Relaxed point defects in Zr3NbC4 (R-3m)

Each is one defect in a periodic cell, named by the atoms that it adds and removes. Nearby atoms may have rearranged, and its site needn't be the most stable one. Unless it was free, the lattice is the bulk crystal's, which may come from another functional.

Cu in place of one Zr atom (C36CuNb9Zr26), relaxed in r2SCAN:
72
Lattice="9.8591 0 0 -4.9295 -8.5382 0 13.1455 7.5895 -10.7492" pbc="T T T"
C 6.574 -1.897 -9.374
C 9.865 -1.896 -9.372
C 13.14 -1.897 -9.375
C 11.504 0.95 -9.394
C 8.22 0.953 -9.372
C 14.784 0.953 -9.381
C 9.856 3.79 -9.375
C 13.147 3.788 -9.381
C 16.433 3.795 -9.378
Zr 4.93 -2.846 -8.023
Zr 8.216 -2.848 -8.027
Zr 11.501 -2.842 -8.027
Zr 6.571 0.002 -8.027
Zr 9.861 0.001 -8.032
Zr 13.147 -0.002 -8.047
Zr 8.219 2.843 -8.027
Zr 11.501 2.848 -8.047
Zr 14.79 2.847 -8.047
C 13.145 1.897 -6.655
C 3.285 -3.796 -6.63
C 6.571 -3.802 -6.643
C 9.863 -3.801 -6.642
C 4.923 -0.947 -6.643
C 8.216 -0.949 -6.634
C 11.51 -0.946 -6.641
C 6.569 1.904 -6.642
C 9.865 1.903 -6.641
Nb 6.607 -1.877 -5.355
Nb 9.823 -1.878 -5.352
Nb 13.145 -1.882 -5.376
Nb 8.215 0.908 -5.352
Nb 11.504 0.949 -5.383
Nb 14.785 0.952 -5.383
Nb 9.872 3.786 -5.376
Nb 13.146 3.79 -5.383
Nb 16.419 3.787 -5.378
C 8.216 -2.883 -4.214
C 6.541 0.019 -4.214
C 9.889 0.017 -4.211
C 4.943 -2.838 -4.117
C 11.487 -2.837 -4.116
C 13.144 -0.003 -4.13
C 8.216 2.828 -4.116
C 11.499 2.846 -4.13
C 14.789 2.846 -4.131
Zr 3.286 -3.795 -2.739
Zr 6.586 -3.759 -2.728
Zr 9.845 -3.759 -2.73
Zr 4.967 -0.955 -2.728
Zr 11.465 -0.955 -2.728
Zr 6.597 1.868 -2.73
Zr 9.835 1.868 -2.728
Zr 13.145 1.897 -2.743
Cu 8.218 -0.947 -2.089
C 1.638 -4.746 -1.393
C 4.936 -4.747 -1.392
C 8.215 -4.73 -1.385
C 3.287 -1.89 -1.392
C 4.94 0.941 -1.385
C 11.491 0.942 -1.382
C 3.286 -7.548 -1.331
C 0.035 -1.919 -1.331
C 6.537 -1.918 -1.334
Zr 0.001 -5.692 -0.02
Zr 3.288 -5.7 -0.018
Zr 6.571 -5.692 -0.016
Zr 1.638 -2.841 -0.018
Zr 4.937 -2.842 -0.015
Zr 8.217 -2.844 -0.012
Zr 3.285 -0.001 -0.016
Zr 6.575 0 -0.012
Zr 9.859 0 -0.008

Cu in place of one Nb atom (C36CuNb8Zr27), relaxed in r2SCAN:
72
Lattice="9.8591 0 0 -4.9295 -8.5382 0 13.1455 7.5895 -10.7492" pbc="T T T"
Zr 14.786 -0.951 -10.745
Zr 8.215 -0.95 -10.743
Zr 16.434 1.891 -10.734
Zr 11.499 4.742 -10.745
Zr 14.785 4.748 -10.733
C 9.856 -1.904 -9.377
C 13.146 -1.901 -9.38
C 8.209 0.949 -9.377
C 11.498 0.946 -9.394
C 14.788 0.947 -9.379
C 9.856 3.797 -9.38
C 13.144 3.795 -9.379
C 16.43 3.793 -9.372
C 6.568 -1.9 -9.348
Zr 4.939 -2.84 -7.991
Zr 8.2 -2.844 -7.989
Zr 11.505 -2.844 -8.013
Zr 6.567 -0.015 -7.989
Zr 9.861 0.001 -8.03
Zr 13.128 0.002 -8.043
Zr 8.219 2.847 -8.013
Zr 11.495 2.829 -8.043
Zr 14.783 2.843 -8.014
C 8.299 -0.901 -6.662
C 3.292 -3.792 -6.63
C 9.85 -3.792 -6.627
C 11.498 -0.941 -6.639
C 14.697 -0.897 -6.644
C 6.571 1.888 -6.627
C 9.864 1.889 -6.639
C 13.134 1.89 -6.635
C 11.502 4.638 -6.644
Nb 1.628 -4.752 -5.355
Nb 4.94 -4.699 -5.372
Nb 8.169 -4.715 -5.39
Nb 3.33 -1.91 -5.372
Nb 9.843 -1.904 -5.375
Nb 4.931 0.894 -5.39
Nb 8.202 0.938 -5.375
Nb 11.501 0.948 -5.394
Cu 7.036 -1.63 -5.231
C 4.824 -2.907 -4.116
C 8.284 -2.883 -4.095
C 11.496 -2.858 -4.112
C 9.86 0.001 -4.119
C 13.151 -0.007 -4.125
C 6.575 0.078 -4.095
C 8.202 2.847 -4.112
C 11.499 2.854 -4.125
C 14.798 2.852 -4.117
Zr 6.571 -3.775 -2.765
Zr 4.946 -0.96 -2.765
Zr 3.269 -3.805 -2.71
Zr 9.859 -3.795 -2.72
Zr 11.504 -0.953 -2.736
Zr 8.217 -0.948 -2.731
Zr 6.573 1.897 -2.72
Zr 9.857 1.901 -2.736
Zr 13.148 1.899 -2.739
C 1.636 -4.748 -1.358
C 4.928 -4.744 -1.373
C 8.207 -4.744 -1.377
C 3.285 -1.898 -1.373
C 6.572 -1.898 -1.396
C 9.858 -1.896 -1.364
C 4.925 0.941 -1.377
C 8.217 0.947 -1.364
C 11.501 0.948 -1.377
Zr -0.003 -5.694 -0.006
Zr 6.564 -5.689 -0.017
Zr 4.929 -2.847 -0.004
Zr 3.285 -0.009 -0.017

Cu in place of one C atom (C35CuNb9Zr27), relaxed in r2SCAN:
72
Lattice="9.8591 0 0 -4.9295 -8.5382 0 13.1455 7.5895 -10.7492" pbc="T T T"
Zr 8.209 -0.953 -10.742
C 6.573 -1.897 -9.388
C 9.857 -1.896 -9.381
C 13.145 -1.9 -9.383
C 8.216 0.947 -9.381
C 11.502 0.948 -9.377
C 14.79 0.946 -9.377
C 9.856 3.796 -9.383
C 13.144 3.797 -9.377
C 16.434 3.796 -9.385
Zr 9.949 0.052 -8.112
Zr 16.339 0.053 -8.116
Zr 13.145 5.585 -8.116
Zr 4.929 -2.847 -8.04
Zr 11.501 -2.846 -8.038
Zr 13.144 -0.008 -8.012
Zr 8.216 2.845 -8.038
Zr 11.494 2.849 -8.012
Zr 14.795 2.85 -8.012
C 3.285 -3.795 -6.642
C 6.563 -3.8 -6.63
C 9.871 -3.8 -6.632
C 4.92 -0.954 -6.63
C 11.512 -0.957 -6.631
C 6.574 1.91 -6.632
C 9.857 1.911 -6.631
C 13.147 1.898 -6.629
Cu 8.215 -0.949 -6.541
Nb 8.219 -4.728 -5.37
Nb 13.149 -1.882 -5.385
Nb 4.945 0.944 -5.37
Nb 11.493 0.944 -5.358
Nb 9.874 3.79 -5.385
Nb 16.424 3.79 -5.397
Nb 6.388 -2.004 -5.288
Nb 10.048 -2.004 -5.29
Nb 8.218 1.166 -5.29
C 4.919 -2.852 -4.092
C 8.215 -2.857 -4.124
C 11.513 -2.851 -4.097
C 6.563 0.005 -4.124
C 9.869 0.006 -4.122
C 13.145 0.013 -4.119
C 11.513 2.84 -4.119
C 14.778 2.84 -4.122
C 8.217 2.858 -4.097
Zr 8.219 -0.947 -2.773
Zr 3.288 -3.794 -2.73
Zr 6.577 -3.807 -2.709
Zr 9.853 -3.805 -2.703
Zr 4.921 -0.938 -2.709
Zr 11.506 -0.935 -2.698
Zr 6.561 1.897 -2.703
Zr 9.873 1.893 -2.698
Zr 13.143 1.896 -2.729
C 1.636 -4.748 -1.366
C 4.933 -4.748 -1.366
C 8.219 -4.745 -1.371
C 3.284 -1.893 -1.366
C 6.576 -1.896 -1.371
C 9.859 -1.899 -1.38
C 8.214 0.95 -1.38
C 11.502 0.948 -1.379
C 4.93 0.952 -1.371
Zr -0.003 -5.694 -0.015
Zr 3.287 -5.681 -0.021
Zr 6.569 -5.68 -0.014
Zr 1.653 -2.851 -0.021
Zr 4.929 -2.846 0
Zr 8.203 -2.844 -0.025
Zr 3.295 -0.009 -0.014
Zr 6.568 -0.013 -0.025

Hg in place of one Zr atom (C36HgNb9Zr26), relaxed in r2SCAN:
72
Lattice="9.8591 0 0 -4.9295 -8.5382 0 13.1455 7.5895 -10.7492" pbc="T T T"
Zr 8.226 -0.943 -10.743
Zr 14.787 -0.943 -10.745
Zr 16.436 1.907 -10.741
Zr 11.506 4.74 -10.745
Zr 14.799 4.742 -10.741
Zr 18.072 4.742 -10.741
C 6.577 -1.895 -9.395
C 9.868 -1.891 -9.367
C 13.144 -1.892 -9.37
C 8.226 0.953 -9.367
C 11.507 0.951 -9.39
C 14.784 0.952 -9.375
C 9.863 3.791 -9.37
C 13.147 3.789 -9.375
C 16.437 3.798 -9.363
Zr 4.931 -2.845 -8.018
Zr 8.221 -2.847 -8.022
Zr 11.506 -2.839 -8.014
Zr 6.574 0.005 -8.022
Zr 9.865 0.003 -8.025
Zr 13.149 0 -8.038
Zr 8.225 2.846 -8.014
Zr 11.504 2.85 -8.038
Zr 14.791 2.847 -8.03
C 13.15 1.9 -6.652
C 3.29 -3.793 -6.628
C 6.572 -3.796 -6.642
C 9.868 -3.796 -6.64
C 4.928 -0.949 -6.642
C 8.217 -0.948 -6.636
C 11.513 -0.948 -6.637
C 6.576 1.905 -6.64
C 9.865 1.906 -6.637
Nb 6.597 -1.884 -5.376
Nb 9.841 -1.885 -5.369
Nb 13.149 -1.882 -5.377
Nb 8.218 0.927 -5.369
Nb 11.511 0.953 -5.381
Nb 14.784 0.955 -5.385
Nb 9.874 3.79 -5.377
Nb 13.149 3.787 -5.385
Nb 16.426 3.791 -5.378
C 8.22 -2.902 -4.226
C 6.527 0.031 -4.226
C 9.912 0.03 -4.225
C 4.944 -2.838 -4.114
C 11.493 -2.837 -4.112
C 13.148 0.001 -4.124
C 8.219 2.833 -4.112
C 11.504 2.848 -4.124
C 14.791 2.848 -4.124
Zr 3.289 -3.793 -2.735
Zr 6.574 -3.773 -2.72
Zr 9.863 -3.772 -2.721
Zr 4.949 -0.958 -2.72
Zr 11.489 -0.959 -2.72
Zr 6.594 1.89 -2.721
Zr 9.844 1.891 -2.72
Zr 13.149 1.899 -2.74
Hg 8.221 -0.946 -2.419
C 1.641 -4.745 -1.386
C 4.94 -4.745 -1.385
C 8.218 -4.725 -1.383
C 3.291 -1.887 -1.385
C 4.947 0.941 -1.383
C 11.491 0.942 -1.379
C 3.29 -7.462 -1.295
C 0.113 -1.958 -1.295
C 6.466 -1.959 -1.298
Zr -1.64 -8.535 -0.002
Zr -3.282 -5.691 -0.002
Zr 0.002 -5.691 -0.006

Hg in place of one Nb atom (C36HgNb8Zr27), relaxed in r2SCAN:
72
Lattice="9.8591 0 0 -4.9295 -8.5382 0 13.1455 7.5895 -10.7492" pbc="T T T"
Zr 8.215 -0.949 -10.745
Zr 16.44 1.892 -10.73
Zr 14.788 4.753 -10.73
C 9.858 -1.902 -9.379
C 13.148 -1.902 -9.384
C 11.503 0.949 -9.397
C 14.793 0.949 -9.379
C 8.212 0.95 -9.379
C 9.856 3.799 -9.384
C 13.148 3.798 -9.379
C 16.432 3.795 -9.375
C 6.571 -1.898 -9.348
Zr 13.13 0.006 -8.05
Zr 11.5 2.83 -8.05
Zr 4.929 -2.846 -8.011
Zr 8.213 -2.846 -8.001
Zr 11.504 -2.846 -8.021
Zr 6.572 -0.003 -8.001
Zr 9.874 0.009 -8.048
Zr 8.217 2.848 -8.021
Zr 14.79 2.847 -8.022
C 8.344 -0.875 -6.676
C 14.662 -0.874 -6.682
C 11.504 4.596 -6.682
C 3.288 -3.794 -6.63
C 9.859 -3.795 -6.628
C 11.502 -0.946 -6.636
C 6.573 1.897 -6.628
C 9.862 1.895 -6.636
C 13.141 1.895 -6.632
Nb 1.641 -4.745 -5.366
Hg 6.573 -1.897 -5.375
Nb 9.867 -1.896 -5.374
Nb 13.138 -1.899 -5.376
Nb 8.221 0.955 -5.374
Nb 11.505 0.95 -5.383
Nb 14.786 0.953 -5.375
Nb 9.854 3.789 -5.376
Nb 13.148 3.791 -5.375
C 4.801 -2.92 -4.073
C 8.343 -2.921 -4.068
C 11.503 -2.849 -4.114
C 9.858 -0.001 -4.119
C 13.146 0 -4.121
C 6.571 0.147 -4.068
C 8.213 2.848 -4.114
C 11.502 2.847 -4.121
C 14.793 2.849 -4.117
Zr 1.646 -6.625 -2.699
Zr 0.015 -3.801 -2.699
Zr 3.271 -3.803 -2.701
Zr 6.574 -3.792 -2.748
Zr 4.932 -0.949 -2.748
Zr 8.216 -0.949 -2.738
Zr 11.5 -0.948 -2.728
Zr 9.858 1.896 -2.728
Zr 13.144 1.897 -2.727
C 1.643 -4.744 -1.352
C 4.933 -4.745 -1.37
C 8.211 -4.744 -1.37
C 3.287 -1.893 -1.37
C 6.574 -1.897 -1.401
C 9.857 -1.893 -1.365
C 4.927 0.945 -1.37
C 8.219 0.944 -1.365
C 11.502 0.949 -1.375
Zr 0 -5.692 0
Zr 6.565 -5.687 -0.019
Zr 4.93 -2.846 -0.004
Zr 8.215 -2.845 0
Zr 3.287 -0.01 -0.019
Zr 6.573 -0.001 0

Hg in place of one C atom (C35HgNb9Zr27), relaxed in r2SCAN:
72
Lattice="9.8591 0 0 -4.9295 -8.5382 0 13.1455 7.5895 -10.7492" pbc="T T T"
Zr 18.075 4.743 -10.745
Zr 22.996 7.584 -10.745
C 6.57 -1.899 -9.393
C 9.857 -1.896 -9.38
C 13.146 -1.901 -9.383
C 8.216 0.946 -9.38
C 11.526 0.962 -9.404
C 14.766 0.959 -9.405
C 9.856 3.797 -9.383
C 13.143 3.77 -9.405
C 16.436 3.797 -9.386
Zr 10.012 0.088 -8.176
Zr 16.276 0.089 -8.181
Zr 13.145 5.513 -8.181
Zr 4.926 -2.848 -8.042
Zr 11.504 -2.847 -8.038
Zr 13.144 -0.01 -8.012
Zr 8.216 2.847 -8.038
Zr 11.493 2.849 -8.012
Zr 14.796 2.85 -8.011
C 3.284 -3.796 -6.642
C 6.559 -3.799 -6.628
C 9.876 -3.801 -6.631
C 4.919 -0.958 -6.628
C 11.513 -0.961 -6.629
Hg 8.215 -0.949 -6.563
C 6.575 1.915 -6.631
C 9.854 1.913 -6.629
C 13.148 1.899 -6.629
Nb 8.219 -4.731 -5.366
Nb 13.149 -1.879 -5.381
Nb 4.942 0.945 -5.366
Nb 11.496 0.945 -5.351
Nb 9.877 3.789 -5.381
Nb 16.425 3.791 -5.396
Nb 6.311 -2.049 -5.239
Nb 10.126 -2.049 -5.239
Nb 8.218 1.255 -5.239
C 3.289 -5.645 -4.063
C 1.685 -2.868 -4.063
C 4.888 -2.87 -4.059
C 8.216 -2.859 -4.123
C 6.561 0.007 -4.123
C 9.875 0.009 -4.115
C 13.145 0.015 -4.118
C 11.515 2.838 -4.118
C 14.774 2.838 -4.119
Zr 8.22 -0.946 -2.777
Zr 3.289 -3.793 -2.714
Zr 6.577 -3.813 -2.699
Zr 9.851 -3.811 -2.695
Zr 1.651 -0.931 -2.685
Zr 4.916 -0.936 -2.699
Zr 6.555 1.899 -2.695
Zr 9.878 1.895 -2.685
Zr 13.143 1.896 -2.731
C 1.635 -4.748 -1.362
C 4.937 -4.749 -1.357
C 8.216 -4.744 -1.376
C 3.285 -1.888 -1.357
C 6.574 -1.897 -1.37
C 9.859 -1.899 -1.38
C 4.93 0.949 -1.376
C 8.215 0.949 -1.38
C 11.503 0.949 -1.379
Zr -0.004 -5.695 -0.032
Zr 3.287 -5.675 -0.03
Zr 6.57 -5.673 -0.024
Zr 1.659 -2.854 -0.03
Zr 8.196 -2.846 -0.038
Zr 3.301 -0.012 -0.024
Zr 6.563 -0.017 -0.038

Hf in place of one Zr atom (C36HfNb9Zr26), relaxed in r2SCAN:
72
Lattice="9.8591 0 0 -4.9295 -8.5382 0 13.1455 7.5895 -10.7492" pbc="T T T"
C 6.583 -1.891 -9.385
C 9.849 -1.891 -9.385
C 13.146 -1.897 -9.376
C 8.216 0.937 -9.385
C 11.502 0.949 -9.376
C 14.789 0.949 -9.376
C 9.859 3.795 -9.376
C 13.146 3.795 -9.376
C 16.432 3.795 -9.376
Zr 4.932 -2.845 -8.028
Zr 8.217 -2.844 -8.028
Zr 11.501 -2.845 -8.028
Zr 6.575 0 -8.028
Zr 9.859 0 -8.028
Zr 13.146 0 -8.026
Zr 8.217 2.845 -8.028
Zr 11.503 2.847 -8.026
Zr 14.79 2.847 -8.026
C 3.286 -3.795 -6.632
C 6.573 -3.794 -6.63
C 9.859 -3.794 -6.63
C 4.93 -0.949 -6.63
C 8.216 -0.949 -6.63
C 11.502 -0.949 -6.63
C 6.573 1.897 -6.63
C 9.859 1.897 -6.63
C 13.146 1.898 -6.628
Nb 3.286 -1.898 -5.376
Nb 6.573 -1.897 -5.376
Nb 9.859 -1.897 -5.375
Nb 4.93 0.949 -5.373
Nb 8.216 0.949 -5.375
Nb 11.502 0.949 -5.373
Nb 6.573 3.795 -5.375
Nb 9.858 3.795 -5.376
Nb 13.146 3.794 -5.373
C 4.929 -2.846 -4.121
C 8.216 -2.846 -4.119
C 11.502 -2.846 -4.12
C 6.573 0 -4.119
C 9.859 0 -4.119
C 13.145 0 -4.119
C 8.216 2.846 -4.12
C 11.502 2.845 -4.119
C 14.789 2.846 -4.118
Zr 3.285 -3.795 -2.723
Zr 6.572 -3.795 -2.723
Zr 9.858 -3.793 -2.721
Zr 4.929 -0.949 -2.723
Zr 8.216 -0.948 -2.721
Zr 11.5 -0.949 -2.721
Zr 6.574 1.896 -2.721
Zr 9.858 1.896 -2.721
Zr 13.143 1.896 -2.721
C 1.643 -4.743 -1.373
C 4.929 -4.744 -1.374
C 8.216 -4.743 -1.373
C 3.286 -1.897 -1.374
C 6.573 -1.897 -1.374
C 9.859 -1.886 -1.364
C 4.929 0.949 -1.373
C 8.226 0.943 -1.364
C 11.492 0.943 -1.364
Zr -3.288 -5.695 0
Zr 0 -5.692 0
Zr 3.288 -5.695 0
Zr -1.642 -2.844 0
Zr 1.642 -2.844 0
Zr 4.93 -2.846 0
Hf 0 0 0
Zr 3.284 0 0
Zr 6.575 0 0

Hf in place of one Nb atom (C36HfNb8Zr27), relaxed in r2SCAN:
72
Lattice="9.8591 0 0 -4.9295 -8.5382 0 13.1455 7.5895 -10.7492" pbc="T T T"
Zr 16.433 1.897 -10.746
Zr 14.789 4.745 -10.746
C 6.573 -1.897 -9.378
C 9.86 -1.897 -9.378
C 13.145 -1.897 -9.378
C 8.217 0.949 -9.378
C 11.502 0.948 -9.382
C 14.789 0.949 -9.376
C 9.859 3.794 -9.378
C 13.146 3.795 -9.376
C 16.432 3.795 -9.375
Zr 4.926 -2.848 -8.031
Zr 8.22 -2.848 -8.03
Zr 11.503 -2.846 -8.025
Zr 6.573 0.005 -8.03
Zr 9.863 0.002 -8.032
Zr 13.142 0.003 -8.033
Zr 8.216 2.847 -8.025
Zr 11.503 2.842 -8.033
Zr 14.789 2.846 -8.025
C 3.282 -3.797 -6.632
C 6.573 -3.822 -6.642
C 9.865 -3.798 -6.631
C 4.906 -0.935 -6.642
C 8.24 -0.935 -6.642
C 11.503 -0.949 -6.63
C 6.573 1.904 -6.631
C 9.859 1.898 -6.63
C 13.146 1.898 -6.63
Hf 6.573 -1.897 -5.375
Nb 9.862 -1.897 -5.373
Nb 13.142 -1.898 -5.376
Nb 11.502 0.949 -5.375
Nb 8.218 0.951 -5.373
Nb 14.787 0.951 -5.375
Nb 6.573 3.795 -5.374
Nb 9.857 3.792 -5.376
Nb 13.147 3.792 -5.375
C 4.905 -2.86 -4.108
C 8.24 -2.86 -4.107
C 11.501 -2.846 -4.12
C 6.572 0.027 -4.107
C 9.864 0.003 -4.118
C 13.14 0.003 -4.118
C 8.216 2.845 -4.12
C 11.502 2.839 -4.118
C 14.788 2.846 -4.119
Zr 3.282 -3.797 -2.717
Zr 6.573 -3.8 -2.719
Zr 9.863 -3.797 -2.716
Zr 4.925 -0.946 -2.719
Zr 8.22 -0.947 -2.718
Zr 11.502 -0.948 -2.724
Zr 6.572 1.902 -2.716
Zr 9.859 1.897 -2.724
Zr 13.145 1.897 -2.724
C 1.644 -4.743 -1.367
C 4.929 -4.744 -1.371
C 8.216 -4.744 -1.373
C 3.286 -1.898 -1.371
C 6.572 -1.898 -1.371
C 9.859 -1.898 -1.372
C 4.929 0.949 -1.373
C 8.216 0.949 -1.372
C 11.502 0.949 -1.374
Zr 0 -5.692 0
Zr 6.571 -5.692 -0.003
Zr -1.644 -2.845 0
Zr 4.929 -2.846 -0.001
Zr 0 0 0.001
Zr 3.286 -0.001 -0.003
Zr 6.573 -0.001 0

Hf in place of one C atom (C35HfNb9Zr27), relaxed in r2SCAN:
72
Lattice="9.8591 0 0 -4.9295 -8.5382 0 13.1455 7.5895 -10.7492" pbc="T T T"
C 6.57 -1.899 -9.397
C 9.859 -1.897 -9.388
C 8.216 0.949 -9.388
C 11.491 0.942 -9.382
C 14.798 0.942 -9.386
C 9.86 3.796 -9.405
C 13.145 3.807 -9.386
C 16.435 3.797 -9.4
C 18.077 6.641 -9.405
Zr 9.913 0.031 -8.086
Zr 16.366 0.042 -8.107
Zr 18.076 2.866 -8.076
Zr 13.149 5.614 -8.107
Zr 16.45 5.683 -8.076
Zr 19.701 5.682 -8.083
Zr 13.145 -0.001 -8.033
Zr 11.501 2.847 -8.033
Zr 14.795 2.85 -8.027
C 3.289 -3.793 -6.658
C 6.544 -3.826 -6.666
C 9.886 -3.807 -6.661
C 4.888 -0.958 -6.666
C 11.545 -0.955 -6.664
C 6.575 1.927 -6.661
C 9.875 1.938 -6.664
C 13.148 1.899 -6.644
Hf 8.15 -0.987 -5.774
Nb 8.222 -4.732 -5.376
Nb 13.153 -1.888 -5.396
Nb 4.943 0.948 -5.376
Nb 11.513 0.955 -5.373
Nb 9.871 3.797 -5.396
Nb 16.421 3.789 -5.394
Nb 6.164 -2.133 -5.319
Nb 10.264 -2.089 -5.328
Nb 8.253 1.395 -5.328
C 8.212 -2.818 -4.198
C 6.595 -0.018 -4.198
C 9.828 -0.018 -4.217
C 3.284 -5.595 -4.05
C 1.726 -2.897 -4.05
C 13.149 0.015 -4.128
C 11.517 2.842 -4.128
C 14.78 2.841 -4.129
C 4.831 -2.903 -4.034
Zr 3.284 -3.796 -2.68
Zr 6.572 -3.81 -2.708
Zr 9.86 -3.806 -2.708
Zr 4.916 -0.942 -2.708
Zr 8.217 -0.948 -2.727
Zr 11.512 -0.939 -2.701
Zr 6.564 1.903 -2.708
Zr 9.872 1.901 -2.701
Zr 13.145 1.897 -2.741
C 1.621 -4.756 -1.357
C 4.946 -4.758 -1.366
C 8.221 -4.742 -1.387
C 3.282 -1.876 -1.366
C 6.578 -1.894 -1.388
C 9.857 -1.894 -1.391
C 8.218 0.946 -1.391
C 11.497 0.946 -1.393
C 4.934 0.952 -1.387
Zr -0.003 -5.694 -0.019
Zr 3.287 -5.687 -0.016
Zr 6.572 -5.689 -0.018
Zr 1.648 -2.848 -0.016
Zr 4.931 -2.845 -0.013
Zr 8.21 -2.845 -0.026
Zr 3.289 -0.002 -0.018
Zr 6.57 -0.006 -0.026
Zr 9.856 -0.002 0

Bi in place of one Zr atom (BiC36Nb9Zr26), relaxed in r2SCAN:
72
Lattice="9.8591 0 0 -4.9295 -8.5382 0 13.1455 7.5895 -10.7492" pbc="T T T"
Zr 8.229 -0.941 -10.724
Zr 11.502 -0.947 -10.746
Zr 14.775 -0.94 -10.723
Zr 9.861 1.896 -10.746
Zr 13.144 1.897 -10.746
Zr 16.433 1.91 -10.728
Zr 11.503 4.727 -10.723
Zr 14.8 4.738 -10.728
Zr 18.065 4.738 -10.726
C 6.574 -1.897 -9.382
C 9.864 -1.894 -9.37
C 13.141 -1.896 -9.372
C 11.502 0.949 -9.387
C 8.221 0.951 -9.37
C 14.784 0.951 -9.374
C 9.858 3.79 -9.372
C 13.145 3.789 -9.374
C 16.433 3.795 -9.371
Zr 4.928 -2.847 -8.017
Zr 8.218 -2.848 -8.022
Zr 11.504 -2.841 -8.013
Zr 6.572 0.003 -8.022
Zr 9.862 0.002 -8.027
Zr 13.144 -0.005 -8.032
Zr 8.221 2.845 -8.013
Zr 11.498 2.847 -8.032
Zr 14.79 2.847 -8.023
C 3.288 -3.794 -6.627
C 6.569 -3.795 -6.64
C 9.862 -3.796 -6.639
C 4.927 -0.952 -6.64
C 11.506 -0.95 -6.639
C 8.214 -0.95 -6.636
C 6.574 1.901 -6.639
C 9.86 1.901 -6.639
C 13.146 1.897 -6.641
Nb 6.562 -1.904 -5.405
Nb 9.869 -1.903 -5.404
Nb 13.146 -1.894 -5.379
Nb 8.216 0.96 -5.404
Nb 11.517 0.957 -5.399
Nb 14.771 0.957 -5.397
Nb 9.862 3.793 -5.379
Nb 13.144 3.776 -5.397
Nb 16.429 3.793 -5.379
C 8.216 -2.907 -4.195
C 6.52 0.031 -4.195
C 9.913 0.031 -4.195
C 4.935 -2.843 -4.12
C 11.496 -2.844 -4.118
C 13.146 -0.002 -4.121
C 8.215 2.84 -4.118
C 11.501 2.848 -4.121
C 14.789 2.847 -4.119
Zr 3.286 -3.795 -2.727
Zr 6.56 -3.807 -2.724
Zr 9.87 -3.807 -2.726
Zr 4.913 -0.954 -2.724
Zr 11.518 -0.953 -2.725
Zr 6.568 1.913 -2.726
Zr 9.864 1.913 -2.725
Zr 13.145 1.897 -2.733
Bi 8.215 -0.949 -2.603
C 1.64 -4.745 -1.379
C 4.933 -4.747 -1.378
C 8.215 -4.734 -1.38
C 3.285 -1.892 -1.378
C 4.937 0.943 -1.38
C 11.494 0.944 -1.378
C 3.287 -7.499 -1.302
C 0.079 -1.942 -1.302
C 6.493 -1.943 -1.304

Bi in place of one Nb atom (BiC36Nb8Zr27), relaxed in r2SCAN:
72
Lattice="9.8591 0 0 -4.9295 -8.5382 0 13.1455 7.5895 -10.7492" pbc="T T T"
Zr 8.219 -0.947 -10.747
Zr 16.437 1.897 -10.736
Zr 14.791 4.748 -10.736
C 6.572 -1.898 -9.354
C 9.858 -1.902 -9.381
C 13.148 -1.902 -9.382
C 11.504 0.95 -9.391
C 14.793 0.949 -9.381
C 8.212 0.95 -9.381
C 9.856 3.8 -9.382
C 13.148 3.798 -9.381
C 16.433 3.795 -9.378
Zr 13.128 0.009 -8.05
Zr 11.501 2.826 -8.05
Zr 4.912 -2.856 -8.045
Zr 8.235 -2.856 -8.042
Zr 11.505 -2.848 -8.03
Zr 6.574 0.022 -8.042
Zr 9.878 0.011 -8.049
Zr 8.215 2.849 -8.03
Zr 14.793 2.848 -8.029
C 8.327 -0.885 -6.671
C 14.682 -0.884 -6.672
C 11.505 4.618 -6.672
C 3.283 -3.797 -6.633
C 9.865 -3.797 -6.632
C 11.502 -0.944 -6.635
C 6.574 1.903 -6.632
C 9.863 1.895 -6.635
C 13.141 1.895 -6.631
Nb 1.641 -4.745 -5.368
Bi 6.573 -1.897 -5.375
Nb 9.903 -1.896 -5.377
Nb 13.102 -1.898 -5.372
Nb 11.504 0.95 -5.382
Nb 8.239 0.986 -5.377
Nb 14.768 0.984 -5.375
Nb 9.836 3.757 -5.372
Nb 13.166 3.759 -5.375
C 4.818 -2.91 -4.078
C 8.323 -2.911 -4.077
C 11.503 -2.851 -4.114
C 9.863 0.002 -4.116
C 13.14 0.002 -4.117
C 6.57 0.125 -4.077
C 8.212 2.849 -4.114
C 11.501 2.84 -4.117
C 14.793 2.848 -4.118
Zr 1.644 -6.621 -2.699
Zr 0.018 -3.804 -2.699
Zr 3.267 -3.806 -2.7
Zr 6.572 -3.816 -2.708
Zr 4.91 -0.939 -2.708
Zr 8.233 -0.939 -2.704
Zr 11.5 -0.946 -2.719
Zr 9.86 1.894 -2.719
Zr 13.142 1.895 -2.72
C 1.641 -4.745 -1.358
C 4.934 -4.745 -1.368
C 8.212 -4.744 -1.368
C 3.287 -1.893 -1.368
C 6.574 -1.897 -1.395
C 9.856 -1.893 -1.367
C 4.927 0.945 -1.368
C 8.219 0.944 -1.367
C 11.501 0.948 -1.371
Zr 1.642 -8.537 0
Zr 0 -5.692 0
Zr 6.568 -5.692 -0.013
Zr -1.642 -2.847 0
Zr 4.927 -2.848 -0.002
Zr 3.284 -0.004 -0.013
